Relaxed point defects in AlBiB2O6 (R-3c)

Each is one defect in a periodic cell, named by the atoms that it adds and removes. Nearby atoms may have rearranged, and its site needn't be the most stable one. Unless it was free, the lattice is the bulk crystal's, which may come from another functional.

One O vacancy (Al14B28Bi14O83), relaxed in r2SCAN:
139
Lattice="9.5124 8.238 0 -21.4029 -4.119 0 7.1343 1.373 10.4267" pbc="T T T"
Al -14.286 -0.002 0.011
Al -9.521 -0.024 0.005
Al -7.129 4.111 0.026
Al 2.34 4.086 0.017
O -16.188 -2.651 1.15
B -16.665 -1.363 1.089
B -11.902 -1.409 1.066
O -13.258 -1.19 1.107
O -8.506 -1.168 1.117
O -11.032 -0.351 1.137
O -15.793 -0.304 1.137
O -6.266 -0.348 1.125
O -9.019 1.422 1.13
O -4.247 1.442 1.061
O 0.557 1.384 1.078
O -13.772 1.465 1.125
B -9.499 2.704 1.076
B -4.698 2.726 1.055
O -10.857 2.917 1.088
O -6.039 3.008 1.135
O 3.377 2.967 1.13
O -3.762 3.749 1.131
O -1.899 5.534 1.083
O 2.807 5.541 1.15
B 2.358 6.841 1.079
B 7.138 6.869 1.064
O 5.786 7.072 1.08
O 8.018 7.931 1.086
B -0.054 2.597 1.212
O 0.725 3.719 1.165
O -8.627 3.766 1.151
Bi -2.172 1.532 2.394
Bi -11.883 1.377 2.603
Bi -7.093 1.369 2.632
Bi 2.415 1.351 2.626
Bi -4.762 5.482 2.639
Bi -0.004 5.481 2.63
Bi 4.755 5.536 2.622
O -16.149 -2.815 4.102
O -13.415 -1.061 4.08
O -8.647 -1.068 4.105
O -10.861 -0.197 4.107
O -6.122 -0.227 4.069
O -1.319 -0.219 4.061
B -14.278 0.012 4.133
B -9.503 0.007 4.146
B -4.753 0.034 4.139
B 0.018 0.01 4.124
O -8.999 1.286 4.093
O -4.318 1.307 4.15
O 0.505 1.304 4.082
O -6.266 3.076 4.109
O -1.49 3.11 4.12
O 3.25 3.062 4.105
O -8.479 3.922 4.126
O -3.73 3.931 4.117
O 1.034 3.927 4.108
O 5.769 3.922 4.099
O -1.898 5.44 4.083
O 2.882 5.411 4.112
O 7.622 5.407 4.08
O 5.614 7.188 4.094
O 10.421 7.195 4.069
B -7.126 4.137 4.162
B -2.376 4.149 4.16
B 2.391 4.131 4.151
Al -11.888 -1.358 5.217
Al -7.13 -1.359 5.215
Al -4.748 2.745 5.211
Al -9.512 2.754 5.215
Al 0.006 2.761 5.21
Al 4.759 2.765 5.224
Al 7.144 6.896 5.169
B -14.26 -2.737 6.292
O -15.127 -1.667 6.338
O -10.375 -1.675 6.336
O -12.379 0.099 6.331
O -7.624 0.094 6.348
O -2.841 0.1 6.317
B -7.153 1.381 6.307
B -2.362 1.385 6.265
B 2.382 1.384 6.291
O -10.541 1.608 6.328
O -1.007 1.607 6.328
O 3.737 1.603 6.337
O -8.024 2.44 6.344
O -3.243 2.437 6.346
O 1.521 2.458 6.333
O -5.237 4.221 6.339
B 0.007 5.504 6.302
B 4.768 5.514 6.287
B 9.508 5.505 6.274
O -3.393 5.723 6.339
O 6.121 5.732 6.332
O 3.9 6.58 6.324
O 8.642 6.566 6.315
O 11.393 8.345 6.344
O -5.802 1.626 6.377
O -0.469 4.217 6.359
O 4.275 4.228 6.352
O 1.366 5.72 6.354
Bi -4.737 0.044 7.748
Bi -9.546 0.015 7.837
Bi -7.135 4.112 7.821
Bi -2.372 4.101 7.828
Bi 2.361 4.112 7.795
Bi 7.139 4.123 7.814
Bi 9.497 8.232 7.817
O 3.678 6.684 9.223
O -10.534 -1.603 9.325
B -7.192 -1.35 9.326
O -7.687 -0.077 9.317
O -2.872 -0.11 9.307
O -5.643 1.662 9.315
O -0.882 1.672 9.298
O 3.886 1.693 9.268
O -8.174 2.52 9.308
O -3.413 2.491 9.304
O 1.343 2.509 9.294
O 6.123 2.513 9.294
B 4.769 2.742 9.344
O -5.242 4.006 9.286
O -0.492 4.018 9.336
O 4.299 4.035 9.336
O 9.022 4.008 9.306
O -3.236 5.775 9.283
O 1.491 5.802 9.315
O 6.226 5.783 9.33
O 10.998 5.798 9.319
O 8.454 6.594 9.333
O 11.388 8.142 9.299
B -11.889 -1.393 9.357
B -4.767 2.717 9.353
B -0.009 2.732 9.359
B 7.108 6.844 9.375
B 11.873 6.859 9.359
Al 4.659 5.595 10.289
Al 2.376 1.362 10.415
Al -4.733 5.448 10.394
